Relaxed structures from a DFT study of these cases:
- a 2-atom Ir cluster on bare wurtzite ZnO(10-10)
- a single Ir adatom on bare wurtzite ZnO(10-10)
- a 3-atom Ir cluster on bare wurtzite ZnO(10-10)
- a 4-atom Ir cluster on bare wurtzite ZnO(10-10)
- a 5-atom Ir cluster on bare wurtzite ZnO(10-10)
- a 6-atom Ir cluster on bare wurtzite ZnO(10-10)

They can include metastable forms and reference structures, such as a clean host or a free molecule. Learned potentials proposed many of the starting structures, and made any amorphous part.

A slab (Ir3O64Zn64, net moment 3 μB), relaxed in r2SCAN+rVV10 with the first 64 atoms held:
131
Lattice="12.9027 0 0 0 10.3924 0 0 0 27.8" pbc="T T F"
O 1.607 1.972 2
O 4.833 1.972 2
O 8.059 1.972 2
O 11.284 1.972 2
O 1.607 7.168 2
O 4.833 7.168 2
O 8.059 7.168 2
O 11.284 7.168 2
Zn 1.607 0.163 2.344
Zn 4.833 0.163 2.344
Zn 8.059 0.163 2.344
Zn 11.284 0.163 2.344
Zn 1.607 5.359 2.344
Zn 4.833 5.359 2.344
Zn 8.059 5.359 2.344
Zn 11.284 5.359 2.344
Zn 3.22 2.578 2.815
Zn 6.446 2.578 2.815
Zn 9.671 2.578 2.815
Zn 12.897 2.578 2.815
Zn 3.22 7.774 2.815
Zn 6.446 7.774 2.815
Zn 9.671 7.774 2.815
Zn 12.897 7.774 2.815
O 3.22 4.541 2.964
O 6.446 4.541 2.964
O 9.671 4.541 2.964
O 12.897 4.541 2.964
O 3.22 9.737 2.964
O 6.446 9.737 2.964
O 9.671 9.737 2.964
O 12.897 9.737 2.964
O 3.22 1.941 4.765
O 6.446 1.941 4.765
O 9.671 1.941 4.765
O 12.897 1.941 4.765
O 3.22 7.137 4.765
O 6.446 7.137 4.765
O 9.671 7.137 4.765
O 12.897 7.137 4.765
Zn 3.22 5.179 4.878
Zn 6.446 5.179 4.878
Zn 9.671 5.179 4.878
Zn 12.897 5.179 4.878
Zn 3.22 10.376 4.878
Zn 6.446 10.376 4.878
Zn 9.671 10.376 4.878
Zn 12.897 10.376 4.878
Zn 1.607 2.556 5.675
Zn 4.833 2.556 5.675
Zn 8.059 2.556 5.675
Zn 11.284 2.556 5.675
Zn 1.607 7.752 5.675
Zn 4.833 7.752 5.675
Zn 8.059 7.752 5.675
Zn 11.284 7.752 5.675
O 1.607 4.53 5.758
O 4.833 4.53 5.758
O 8.059 4.53 5.758
O 11.284 4.53 5.758
O 1.607 9.726 5.758
O 4.833 9.726 5.758
O 8.059 9.726 5.758
O 11.284 9.726 5.758
O 1.627 1.921 7.546
O 4.813 1.921 7.546
O 8.052 1.912 7.548
O 11.291 1.912 7.548
O 1.595 7.136 7.539
O 4.845 7.136 7.539
Zn 1.611 5.162 7.631
Zn 4.828 5.162 7.631
Zn 8.066 5.167 7.638
Zn 11.277 5.167 7.638
O 8.042 7.15 7.585
O 11.3 7.15 7.585
Zn 1.59 10.358 7.621
Zn 4.85 10.358 7.621
Zn 8.039 10.334 7.66
Zn 11.304 10.334 7.659
Zn 9.671 2.543 8.438
Zn 0.017 2.603 8.409
Zn 6.423 2.604 8.408
Zn 3.22 7.72 8.436
Zn 3.22 2.583 8.498
O 3.22 4.528 8.507
O 9.671 4.512 8.536
O 6.447 4.559 8.529
O 12.896 4.559 8.529
Zn 0.029 7.743 8.507
Zn 6.411 7.743 8.507
Zn 9.671 7.779 8.455
O 3.22 9.707 8.543
O 0.032 9.718 8.625
O 6.408 9.718 8.625
O 9.671 9.738 8.568
O 6.472 1.931 10.249
O 12.871 1.931 10.249
O 3.22 7.019 10.234
Zn 3.22 0.003 10.319
O 3.22 1.939 10.361
O 9.671 1.896 10.365
O 0.079 7.109 10.414
O 6.361 7.109 10.414
O 9.671 7.122 10.367
Zn 6.491 0.011 10.509
Zn 12.852 0.01 10.509
Zn 3.22 5.029 10.47
Zn 0.04 5.104 10.488
Zn 6.4 5.104 10.488
Zn 9.671 5.147 10.479
Zn 9.671 10.321 10.535
Zn 8.051 2.746 10.944
Zn 11.292 2.745 10.944
Zn 8.019 7.86 10.993
Zn 11.324 7.86 10.993
Zn 1.556 2.574 11.294
Zn 4.884 2.574 11.294
O 1.614 4.445 11.315
O 4.826 4.445 11.315
O 8.05 4.559 11.288
O 11.293 4.558 11.288
Zn 1.701 7.663 11.292
Zn 4.739 7.662 11.292
O 8.036 9.683 11.325
O 11.306 9.683 11.325
Ir 1.964 9.921 12.467
Ir 4.476 9.922 12.467
O 1.054 1.08 12.562
O 5.386 1.08 12.561
Ir 3.22 8.029 13.339

A slab (Ir3O64Zn64, net moment 3 μB), relaxed in PBEsol with the first 64 atoms held:
131
Lattice="12.9027 0 0 0 10.3924 0 0 0 27.8" pbc="T T F"
O 1.607 1.972 2
O 4.833 1.972 2
O 8.059 1.972 2
O 11.284 1.972 2
O 1.607 7.168 2
O 4.833 7.168 2
O 8.059 7.168 2
O 11.284 7.168 2
Zn 1.607 0.163 2.344
Zn 4.833 0.163 2.344
Zn 8.059 0.163 2.344
Zn 11.284 0.163 2.344
Zn 1.607 5.359 2.344
Zn 4.833 5.359 2.344
Zn 8.059 5.359 2.344
Zn 11.284 5.359 2.344
Zn 3.22 2.578 2.815
Zn 6.446 2.578 2.815
Zn 9.671 2.578 2.815
Zn 12.897 2.578 2.815
Zn 3.22 7.774 2.815
Zn 6.446 7.774 2.815
Zn 9.671 7.774 2.815
Zn 12.897 7.774 2.815
O 3.22 4.541 2.964
O 6.446 4.541 2.964
O 9.671 4.541 2.964
O 12.897 4.541 2.964
O 3.22 9.737 2.964
O 6.446 9.737 2.964
O 9.671 9.737 2.964
O 12.897 9.737 2.964
O 3.22 1.941 4.765
O 6.446 1.941 4.765
O 9.671 1.941 4.765
O 12.897 1.941 4.765
O 3.22 7.137 4.765
O 6.446 7.137 4.765
O 9.671 7.137 4.765
O 12.897 7.137 4.765
Zn 3.22 5.179 4.878
Zn 6.446 5.179 4.878
Zn 9.671 5.179 4.878
Zn 12.897 5.179 4.878
Zn 3.22 10.376 4.878
Zn 6.446 10.376 4.878
Zn 9.671 10.376 4.878
Zn 12.897 10.376 4.878
Zn 1.607 2.556 5.675
Zn 4.833 2.556 5.675
Zn 8.059 2.556 5.675
Zn 11.284 2.556 5.675
Zn 1.607 7.752 5.675
Zn 4.833 7.752 5.675
Zn 8.059 7.752 5.675
Zn 11.284 7.752 5.675
O 1.607 4.53 5.758
O 4.833 4.53 5.758
O 8.059 4.53 5.758
O 11.284 4.53 5.758
O 1.607 9.726 5.758
O 4.833 9.726 5.758
O 8.059 9.726 5.758
O 11.284 9.726 5.758
O 4.822 1.918 7.527
O 8.075 1.917 7.528
O 1.627 1.923 7.578
O 11.264 1.925 7.575
Zn 1.601 5.152 7.647
Zn 4.798 5.173 7.63
Zn 8.096 5.175 7.626
O 1.613 7.137 7.57
O 4.829 7.149 7.569
O 8.063 7.149 7.566
O 11.278 7.137 7.575
Zn 4.819 10.354 7.622
Zn 8.066 10.353 7.626
Zn 11.287 5.152 7.65
Zn 1.631 10.342 7.67
Zn 11.264 10.344 7.663
Zn 6.45 2.675 8.324
Zn 12.896 2.565 8.447
Zn 3.256 2.554 8.502
Zn 9.637 2.574 8.498
O 3.213 4.516 8.537
O 6.449 4.62 8.5
Zn 6.447 7.681 8.506
Zn 3.224 7.779 8.476
Zn 9.665 7.757 8.491
Zn 12.898 7.763 8.475
O 6.442 9.661 8.532
O 12.897 9.726 8.549
O 9.674 4.534 8.554
O 12.896 4.531 8.56
O 9.629 9.731 8.632
O 3.265 9.748 8.652
O 6.423 1.962 10.091
Zn 6.378 0.047 10.265
O 3.221 7.068 10.339
O 3.292 1.946 10.415
O 9.633 1.947 10.392
O 12.894 1.915 10.37
O 0 7.137 10.401
O 6.477 7.085 10.44
O 9.634 7.065 10.372
Zn 9.641 0.011 10.536
Zn 6.485 5.005 10.48
Zn 3.221 5.069 10.492
Zn 9.621 5.054 10.532
Zn 12.895 5.16 10.522
Zn 12.895 10.34 10.504
Zn 3.294 0.002 10.595
Zn 1.627 2.716 10.966
Zn 11.271 2.747 10.968
Zn 1.646 7.939 11.003
Zn 11.243 7.907 10.993
Zn 4.824 7.596 11.224
Zn 8.065 7.747 11.238
Zn 7.926 2.446 11.35
Zn 4.966 2.618 11.287
O 8.047 4.355 11.323
O 1.599 4.528 11.327
O 4.844 4.521 11.304
O 11.281 4.556 11.334
O 11.255 9.733 11.287
O 1.637 9.763 11.295
Ir 7.714 10.188 12.419
Ir 5.183 9.917 12.452
O 4.067 8.542 12.789
O 8.729 8.714 12.766
Ir 6.259 1.54 13.222

A slab (Ir3O64Zn64, net moment 3 μB), relaxed in rev-vdW-DF2 with the first 64 atoms held:
131
Lattice="12.9027 0 0 0 10.3924 0 0 0 27.8" pbc="T T F"
O 1.607 1.972 2
O 4.833 1.972 2
O 8.059 1.972 2
O 11.284 1.972 2
O 1.607 7.168 2
O 4.833 7.168 2
O 8.059 7.168 2
O 11.284 7.168 2
Zn 1.607 0.163 2.344
Zn 4.833 0.163 2.344
Zn 8.059 0.163 2.344
Zn 11.284 0.163 2.344
Zn 1.607 5.359 2.344
Zn 4.833 5.359 2.344
Zn 8.059 5.359 2.344
Zn 11.284 5.359 2.344
Zn 3.22 2.578 2.815
Zn 6.446 2.578 2.815
Zn 9.671 2.578 2.815
Zn 12.897 2.578 2.815
Zn 3.22 7.774 2.815
Zn 6.446 7.774 2.815
Zn 9.671 7.774 2.815
Zn 12.897 7.774 2.815
O 3.22 4.541 2.964
O 6.446 4.541 2.964
O 9.671 4.541 2.964
O 12.897 4.541 2.964
O 3.22 9.737 2.964
O 6.446 9.737 2.964
O 9.671 9.737 2.964
O 12.897 9.737 2.964
O 3.22 1.941 4.765
O 6.446 1.941 4.765
O 9.671 1.941 4.765
O 12.897 1.941 4.765
O 3.22 7.137 4.765
O 6.446 7.137 4.765
O 9.671 7.137 4.765
O 12.897 7.137 4.765
Zn 3.22 5.179 4.878
Zn 6.446 5.179 4.878
Zn 9.671 5.179 4.878
Zn 12.897 5.179 4.878
Zn 3.22 10.376 4.878
Zn 6.446 10.376 4.878
Zn 9.671 10.376 4.878
Zn 12.897 10.376 4.878
Zn 1.607 2.556 5.675
Zn 4.833 2.556 5.675
Zn 8.059 2.556 5.675
Zn 11.284 2.556 5.675
Zn 1.607 7.752 5.675
Zn 4.833 7.752 5.675
Zn 8.059 7.752 5.675
Zn 11.284 7.752 5.675
O 1.607 4.53 5.758
O 4.833 4.53 5.758
O 8.059 4.53 5.758
O 11.284 4.53 5.758
O 1.607 9.726 5.758
O 4.833 9.726 5.758
O 8.059 9.726 5.758
O 11.284 9.726 5.758
O 1.627 1.941 7.6
O 4.837 1.925 7.566
O 8.055 1.925 7.566
O 11.264 1.941 7.6
O 1.6 7.127 7.583
O 4.83 7.148 7.591
O 8.062 7.148 7.591
O 11.291 7.127 7.583
Zn 1.599 5.132 7.67
Zn 11.293 5.132 7.67
Zn 4.815 5.153 7.656
Zn 8.076 5.153 7.657
Zn 4.846 10.348 7.665
Zn 8.045 10.348 7.665
Zn 1.603 10.354 7.666
Zn 11.288 10.354 7.666
Zn 6.446 2.615 8.502
Zn 12.897 2.551 8.518
Zn 3.207 7.745 8.511
Zn 6.446 7.725 8.529
Zn 9.684 7.745 8.511
Zn 12.897 7.765 8.512
Zn 3.266 2.562 8.563
Zn 9.626 2.562 8.563
O 3.216 4.539 8.603
O 9.676 4.539 8.603
O 12.897 4.528 8.624
O 6.446 4.59 8.568
O 3.231 9.724 8.622
O 9.661 9.724 8.622
O 12.897 9.741 8.637
O 6.446 9.708 8.681
O 6.446 2.016 10.335
O 3.188 7.082 10.435
O 9.703 7.082 10.435
O 12.897 7.122 10.441
Zn 3.136 0.008 10.512
Zn 9.755 0.008 10.512
Zn 6.446 0.089 10.512
O 12.897 1.926 10.46
O 3.262 1.952 10.473
O 9.629 1.952 10.473
O 6.446 7.064 10.465
Zn 6.446 4.994 10.558
Zn 3.23 5.063 10.582
Zn 9.661 5.063 10.582
Zn 12.897 5.138 10.596
Zn 12.897 10.351 10.623
Zn 1.631 2.729 11.124
Zn 11.26 2.729 11.124
Zn 1.602 7.915 11.133
Zn 11.289 7.915 11.134
Zn 4.816 7.723 11.16
Zn 8.076 7.723 11.16
O 4.829 4.514 11.445
O 8.062 4.514 11.445
O 1.6 4.556 11.467
O 11.291 4.556 11.467
O 4.733 9.604 11.482
O 8.158 9.605 11.482
O 1.616 9.74 11.484
O 11.275 9.74 11.484
Zn 4.928 2.611 11.59
Zn 7.964 2.611 11.59
Ir 5.2 0.494 12.963
Ir 7.691 0.494 12.963
Ir 6.446 2.186 14.078

A slab (Ir3O64Zn64, net moment 3 μB), relaxed in PBEsol with the first 64 atoms held:
131
Lattice="12.9027 0 0 0 10.3924 0 0 0 27.8" pbc="T T F"
O 1.607 1.972 2
O 4.833 1.972 2
O 8.059 1.972 2
O 11.284 1.972 2
O 1.607 7.168 2
O 4.833 7.168 2
O 8.059 7.168 2
O 11.284 7.168 2
Zn 1.607 0.163 2.344
Zn 4.833 0.163 2.344
Zn 8.059 0.163 2.344
Zn 11.284 0.163 2.344
Zn 1.607 5.359 2.344
Zn 4.833 5.359 2.344
Zn 8.059 5.359 2.344
Zn 11.284 5.359 2.344
Zn 3.22 2.578 2.815
Zn 6.446 2.578 2.815
Zn 9.671 2.578 2.815
Zn 12.897 2.578 2.815
Zn 3.22 7.774 2.815
Zn 6.446 7.774 2.815
Zn 9.671 7.774 2.815
Zn 12.897 7.774 2.815
O 3.22 4.541 2.964
O 6.446 4.541 2.964
O 9.671 4.541 2.964
O 12.897 4.541 2.964
O 3.22 9.737 2.964
O 6.446 9.737 2.964
O 9.671 9.737 2.964
O 12.897 9.737 2.964
O 3.22 1.941 4.765
O 6.446 1.941 4.765
O 9.671 1.941 4.765
O 12.897 1.941 4.765
O 3.22 7.137 4.765
O 6.446 7.137 4.765
O 9.671 7.137 4.765
O 12.897 7.137 4.765
Zn 3.22 5.179 4.878
Zn 6.446 5.179 4.878
Zn 9.671 5.179 4.878
Zn 12.897 5.179 4.878
Zn 3.22 10.376 4.878
Zn 6.446 10.376 4.878
Zn 9.671 10.376 4.878
Zn 12.897 10.376 4.878
Zn 1.607 2.556 5.675
Zn 4.833 2.556 5.675
Zn 8.059 2.556 5.675
Zn 11.284 2.556 5.675
Zn 1.607 7.752 5.675
Zn 4.833 7.752 5.675
Zn 8.059 7.752 5.675
Zn 11.284 7.752 5.675
O 1.607 4.53 5.758
O 4.833 4.53 5.758
O 8.059 4.53 5.758
O 11.284 4.53 5.758
O 1.607 9.726 5.758
O 4.833 9.726 5.758
O 8.059 9.726 5.758
O 11.284 9.726 5.758
O 1.61 1.929 7.561
O 4.83 1.929 7.561
O 8.057 1.926 7.561
O 11.286 1.926 7.561
Zn 1.612 5.171 7.64
Zn 4.828 5.171 7.64
Zn 8.06 5.171 7.638
Zn 11.283 5.171 7.638
O 1.594 7.147 7.579
O 4.846 7.148 7.579
O 8.071 7.142 7.563
O 11.272 7.142 7.563
Zn 1.615 10.345 7.64
Zn 4.824 10.345 7.64
Zn 8.062 10.346 7.639
Zn 11.281 10.346 7.638
Zn 6.444 2.594 8.434
Zn 9.671 2.578 8.444
Zn 12.899 2.594 8.434
Zn 3.22 2.579 8.451
O 9.671 4.532 8.537
O 6.444 4.55 8.547
O 12.899 4.55 8.547
Zn 3.22 7.781 8.461
Zn 6.478 7.765 8.494
Zn 9.671 7.762 8.515
Zn 12.865 7.765 8.494
O 3.22 4.541 8.559
O 3.22 9.744 8.581
O 6.447 9.736 8.557
O 9.671 9.738 8.583
O 12.896 9.736 8.557
O 0.014 1.948 10.348
O 6.426 1.948 10.348
O 3.22 1.925 10.372
O 9.671 1.924 10.358
O 3.22 7.148 10.379
O 6.491 7.145 10.396
O 9.671 7.13 10.372
O 12.852 7.144 10.396
Zn 0.096 10.38 10.444
Zn 6.344 10.38 10.443
Zn -0.001 5.171 10.495
Zn 3.22 5.186 10.509
Zn 6.441 5.171 10.495
Zn 9.672 5.159 10.475
Zn 9.671 10.345 10.47
Zn 3.22 10.351 10.547
Zn 8.054 2.75 10.97
Zn 11.288 2.749 10.971
Zn 1.618 2.789 10.965
Zn 4.821 2.789 10.965
Zn 1.581 7.931 11
Zn 4.859 7.931 11
O 1.609 4.59 11.338
O 4.831 4.589 11.338
O 8.058 4.564 11.314
O 11.285 4.563 11.314
O 7.984 9.923 11.347
O 11.358 9.924 11.347
Zn 8.088 7.642 11.391
Zn 11.255 7.642 11.391
O 1.615 9.74 11.381
O 4.825 9.741 11.381
Ir 8.44 9.242 13.168
Ir 10.902 9.242 13.168
Ir 9.671 8.558 15.042

A slab (Ir3O64Zn64, net moment 3 μB), relaxed in rev-vdW-DF2 with the first 64 atoms held:
131
Lattice="12.9027 0 0 0 10.3924 0 0 0 27.8" pbc="T T F"
O 1.607 1.972 2
O 4.833 1.972 2
O 8.059 1.972 2
O 11.284 1.972 2
O 1.607 7.168 2
O 4.833 7.168 2
O 8.059 7.168 2
O 11.284 7.168 2
Zn 1.607 0.163 2.344
Zn 4.833 0.163 2.344
Zn 8.059 0.163 2.344
Zn 11.284 0.163 2.344
Zn 1.607 5.359 2.344
Zn 4.833 5.359 2.344
Zn 8.059 5.359 2.344
Zn 11.284 5.359 2.344
Zn 3.22 2.578 2.815
Zn 6.446 2.578 2.815
Zn 9.671 2.578 2.815
Zn 12.897 2.578 2.815
Zn 3.22 7.774 2.815
Zn 6.446 7.774 2.815
Zn 9.671 7.774 2.815
Zn 12.897 7.774 2.815
O 3.22 4.541 2.964
O 6.446 4.541 2.964
O 9.671 4.541 2.964
O 12.897 4.541 2.964
O 3.22 9.737 2.964
O 6.446 9.737 2.964
O 9.671 9.737 2.964
O 12.897 9.737 2.964
O 3.22 1.941 4.765
O 6.446 1.941 4.765
O 9.671 1.941 4.765
O 12.897 1.941 4.765
O 3.22 7.137 4.765
O 6.446 7.137 4.765
O 9.671 7.137 4.765
O 12.897 7.137 4.765
Zn 3.22 5.179 4.878
Zn 6.446 5.179 4.878
Zn 9.671 5.179 4.878
Zn 12.897 5.179 4.878
Zn 3.22 10.376 4.878
Zn 6.446 10.376 4.878
Zn 9.671 10.376 4.878
Zn 12.897 10.376 4.878
Zn 1.607 2.556 5.675
Zn 4.833 2.556 5.675
Zn 8.059 2.556 5.675
Zn 11.284 2.556 5.675
Zn 1.607 7.752 5.675
Zn 4.833 7.752 5.675
Zn 8.059 7.752 5.675
Zn 11.284 7.752 5.675
O 1.607 4.53 5.758
O 4.833 4.53 5.758
O 8.059 4.53 5.758
O 11.284 4.53 5.758
O 1.607 9.726 5.758
O 4.833 9.726 5.758
O 8.059 9.726 5.758
O 11.284 9.726 5.758
O 1.611 1.929 7.584
O 4.83 1.93 7.584
O 8.056 1.929 7.584
O 11.287 1.929 7.584
O 1.596 7.147 7.6
O 4.843 7.147 7.6
O 8.069 7.141 7.584
O 11.274 7.141 7.584
Zn 1.611 5.16 7.666
Zn 4.829 5.16 7.666
Zn 8.059 5.158 7.663
Zn 11.283 5.158 7.663
Zn 1.618 10.335 7.666
Zn 4.822 10.335 7.666
Zn 8.055 10.338 7.659
Zn 11.288 10.338 7.659
Zn 3.22 2.564 8.515
Zn 6.443 2.577 8.498
Zn 9.671 2.566 8.502
Zn 12.9 2.578 8.498
Zn 3.22 7.766 8.523
Zn 6.476 7.75 8.55
O 3.22 4.539 8.619
O 6.444 4.546 8.608
O 9.671 4.532 8.599
O 12.899 4.546 8.608
Zn 9.671 7.744 8.568
Zn 12.867 7.75 8.55
O 3.22 9.742 8.646
O 6.444 9.734 8.613
O 9.671 9.733 8.616
O 12.898 9.734 8.614
O 0.011 1.937 10.429
O 6.429 1.937 10.43
O 9.671 1.916 10.434
O 9.671 7.136 10.449
O 3.22 1.918 10.453
O 3.22 7.143 10.46
O 6.489 7.141 10.468
O 12.853 7.141 10.469
Zn 9.672 10.327 10.512
Zn 0.087 10.356 10.524
Zn 6.354 10.355 10.524
Zn 9.671 5.149 10.557
Zn 3.22 5.168 10.587
Zn 6.443 5.155 10.574
Zn 12.899 5.155 10.574
Zn 3.22 10.332 10.632
Zn 8.056 2.72 11.122
Zn 11.287 2.719 11.122
Zn 1.616 2.757 11.121
Zn 4.825 2.757 11.121
Zn 1.58 7.902 11.152
Zn 4.859 7.902 11.152
O 8.059 4.552 11.43
O 11.283 4.552 11.43
O 8.002 9.87 11.43
O 11.341 9.875 11.431
O 1.607 4.579 11.454
O 4.832 4.579 11.454
Zn 8.085 7.646 11.491
Zn 11.258 7.644 11.493
O 1.608 9.733 11.502
O 4.832 9.733 11.502
Ir 8.431 9.243 13.311
Ir 10.912 9.243 13.31
Ir 9.672 8.555 15.201

A slab (Ir4O64Zn64, net moment 4 μB), relaxed in r2SCAN+rVV10 with the first 64 atoms held:
132
Lattice="12.9027 0 0 0 10.3924 0 0 0 27.8" pbc="T T F"
O 1.607 1.972 2
O 4.833 1.972 2
O 8.059 1.972 2
O 11.284 1.972 2
O 1.607 7.168 2
O 4.833 7.168 2
O 8.059 7.168 2
O 11.284 7.168 2
Zn 1.607 0.163 2.344
Zn 4.833 0.163 2.344
Zn 8.059 0.163 2.344
Zn 11.284 0.163 2.344
Zn 1.607 5.359 2.344
Zn 4.833 5.359 2.344
Zn 8.059 5.359 2.344
Zn 11.284 5.359 2.344
Zn 3.22 2.578 2.815
Zn 6.446 2.578 2.815
Zn 9.671 2.578 2.815
Zn 12.897 2.578 2.815
Zn 3.22 7.774 2.815
Zn 6.446 7.774 2.815
Zn 9.671 7.774 2.815
Zn 12.897 7.774 2.815
O 3.22 4.541 2.964
O 6.446 4.541 2.964
O 9.671 4.541 2.964
O 12.897 4.541 2.964
O 3.22 9.737 2.964
O 6.446 9.737 2.964
O 9.671 9.737 2.964
O 12.897 9.737 2.964
O 3.22 1.941 4.765
O 6.446 1.941 4.765
O 9.671 1.941 4.765
O 12.897 1.941 4.765
O 3.22 7.137 4.765
O 6.446 7.137 4.765
O 9.671 7.137 4.765
O 12.897 7.137 4.765
Zn 3.22 5.179 4.878
Zn 6.446 5.179 4.878
Zn 9.671 5.179 4.878
Zn 12.897 5.179 4.878
Zn 3.22 10.376 4.878
Zn 6.446 10.376 4.878
Zn 9.671 10.376 4.878
Zn 12.897 10.376 4.878
Zn 1.607 2.556 5.675
Zn 4.833 2.556 5.675
Zn 8.059 2.556 5.675
Zn 11.284 2.556 5.675
Zn 1.607 7.752 5.675
Zn 4.833 7.752 5.675
Zn 8.059 7.752 5.675
Zn 11.284 7.752 5.675
O 1.607 4.53 5.758
O 4.833 4.53 5.758
O 8.059 4.53 5.758
O 11.284 4.53 5.758
O 1.607 9.726 5.758
O 4.833 9.726 5.758
O 8.059 9.726 5.758
O 11.284 9.726 5.758
O 8.061 1.909 7.511
O 11.298 1.933 7.546
O 1.612 1.922 7.591
O 4.831 1.925 7.553
Zn 4.784 5.166 7.627
Zn 8.062 5.201 7.618
Zn 11.319 5.154 7.629
O 1.609 7.122 7.569
O 4.808 7.149 7.558
O 11.301 7.134 7.555
O 8.045 7.184 7.588
Zn 8.065 10.35 7.623
Zn 4.799 10.359 7.636
Zn 11.307 10.371 7.619
Zn 1.611 5.128 7.654
Zn 1.621 10.347 7.664
Zn 9.66 2.623 8.401
Zn 6.464 2.666 8.372
Zn 3.249 2.538 8.531
Zn 12.876 2.557 8.519
O 6.433 4.619 8.479
O 9.677 4.58 8.483
Zn 0.002 7.745 8.471
Zn 3.209 7.742 8.492
Zn 6.406 7.738 8.482
Zn 9.695 7.747 8.451
O 9.696 9.713 8.542
O -0.001 4.522 8.554
O 3.216 4.504 8.556
O 6.426 9.719 8.568
O 12.886 9.714 8.584
O 3.237 9.713 8.654
O 9.637 2.004 10.216
O 6.596 2.118 10.204
Zn 9.686 0.078 10.349
Zn 6.553 0.187 10.285
O 9.745 7.049 10.345
O 3.242 1.862 10.42
O 12.863 1.924 10.417
Zn 9.728 5.006 10.445
O 3.23 7.04 10.377
O 6.319 7.051 10.385
O 12.866 7.066 10.377
Zn 3.269 5.033 10.53
Zn 6.38 4.96 10.46
Zn 12.861 5.053 10.52
Zn 0.02 10.386 10.481
Zn 3.108 10.329 10.59
Zn 1.618 2.708 11.002
Zn 8.04 7.507 10.969
Zn 1.61 7.804 11.012
Zn 4.801 7.825 11.149
Zn 11.292 7.849 11.059
O 8.121 9.429 11.102
O 4.828 4.324 11.322
O 11.283 4.422 11.34
O 1.607 4.529 11.319
O 8.06 4.646 11.28
O 1.51 9.619 11.348
Zn 4.973 2.435 11.38
Zn 11.174 2.54 11.409
Zn 8.132 2.711 11.368
O 11.304 9.695 11.475
O 4.282 9.406 12.003
Ir 5.588 0.262 12.599
Ir 7.92 0.303 12.647
Ir 10.512 0.553 12.862
Ir 9.011 2.083 13.819

A slab (Ir4O64Zn64, net moment 4 μB), relaxed in r2SCAN+rVV10 with the first 64 atoms held:
132
Lattice="12.9027 0 0 0 10.3924 0 0 0 27.8" pbc="T T F"
O 1.607 1.972 2
O 4.833 1.972 2
O 8.059 1.972 2
O 11.284 1.972 2
O 1.607 7.168 2
O 4.833 7.168 2
O 8.059 7.168 2
O 11.284 7.168 2
Zn 1.607 0.163 2.344
Zn 4.833 0.163 2.344
Zn 8.059 0.163 2.344
Zn 11.284 0.163 2.344
Zn 1.607 5.359 2.344
Zn 4.833 5.359 2.344
Zn 8.059 5.359 2.344
Zn 11.284 5.359 2.344
Zn 3.22 2.578 2.815
Zn 6.446 2.578 2.815
Zn 9.671 2.578 2.815
Zn 12.897 2.578 2.815
Zn 3.22 7.774 2.815
Zn 6.446 7.774 2.815
Zn 9.671 7.774 2.815
Zn 12.897 7.774 2.815
O 3.22 4.541 2.964
O 6.446 4.541 2.964
O 9.671 4.541 2.964
O 12.897 4.541 2.964
O 3.22 9.737 2.964
O 6.446 9.737 2.964
O 9.671 9.737 2.964
O 12.897 9.737 2.964
O 3.22 1.941 4.765
O 6.446 1.941 4.765
O 9.671 1.941 4.765
O 12.897 1.941 4.765
O 3.22 7.137 4.765
O 6.446 7.137 4.765
O 9.671 7.137 4.765
O 12.897 7.137 4.765
Zn 3.22 5.179 4.878
Zn 6.446 5.179 4.878
Zn 9.671 5.179 4.878
Zn 12.897 5.179 4.878
Zn 3.22 10.376 4.878
Zn 6.446 10.376 4.878
Zn 9.671 10.376 4.878
Zn 12.897 10.376 4.878
Zn 1.607 2.556 5.675
Zn 4.833 2.556 5.675
Zn 8.059 2.556 5.675
Zn 11.284 2.556 5.675
Zn 1.607 7.752 5.675
Zn 4.833 7.752 5.675
Zn 8.059 7.752 5.675
Zn 11.284 7.752 5.675
O 1.607 4.53 5.758
O 4.833 4.53 5.758
O 8.059 4.53 5.758
O 11.284 4.53 5.758
O 1.607 9.726 5.758
O 4.833 9.726 5.758
O 8.059 9.726 5.758
O 11.284 9.726 5.758
O 8.069 1.93 7.55
O 11.273 1.93 7.55
O 1.585 1.941 7.579
O 4.855 1.941 7.579
Zn 1.62 5.145 7.639
Zn 4.82 5.145 7.638
Zn 8.036 5.164 7.628
Zn 11.307 5.164 7.628
O 1.617 7.127 7.555
O 4.823 7.127 7.556
O 8.05 7.148 7.565
O 11.293 7.148 7.565
Zn 1.611 10.366 7.638
Zn 4.829 10.366 7.638
Zn 8.063 10.366 7.627
Zn 11.279 10.366 7.627
Zn 9.671 7.747 8.447
Zn 0.012 7.767 8.44
Zn 3.22 7.777 8.448
Zn 6.428 7.766 8.44
Zn 3.22 2.566 8.454
Zn 6.495 2.576 8.506
Zn 9.671 2.631 8.466
Zn 12.848 2.576 8.506
O 0.006 4.535 8.526
O 6.434 4.536 8.526
O 9.671 4.586 8.481
O 3.22 4.527 8.557
O 3.22 9.739 8.568
O 6.456 9.73 8.557
O 9.671 9.717 8.584
O 12.887 9.73 8.557
O 9.671 2.038 10.302
O 0.046 7.089 10.339
O 6.394 7.089 10.339
Zn 0.06 0.019 10.433
Zn 6.38 0.019 10.434
Zn 9.671 0.112 10.376
O 3.22 1.932 10.375
O 6.5 1.953 10.401
O 12.842 1.953 10.4
Zn 9.671 5.017 10.445
O 3.22 7.122 10.357
O 9.671 7.07 10.35
Zn 0.008 5.084 10.477
Zn 3.22 5.147 10.506
Zn 6.432 5.084 10.477
Zn 3.22 10.368 10.526
Zn 1.58 2.725 10.997
Zn 4.86 2.725 10.998
Zn 8.036 7.706 11
Zn 11.307 7.705 11
Zn 1.621 7.937 10.995
Zn 4.819 7.937 10.995
O 1.619 4.541 11.331
O 4.821 4.541 11.332
O 8.047 4.545 11.267
O 11.296 4.545 11.266
O 7.995 9.582 11.304
O 11.348 9.582 11.304
O 1.597 9.749 11.341
O 4.844 9.748 11.34
Zn 8.123 2.646 11.479
Zn 11.219 2.646 11.479
Ir 8.479 0.372 12.843
Ir 10.862 0.371 12.843
Ir 8.492 2.345 14.061
Ir 10.853 2.345 14.062
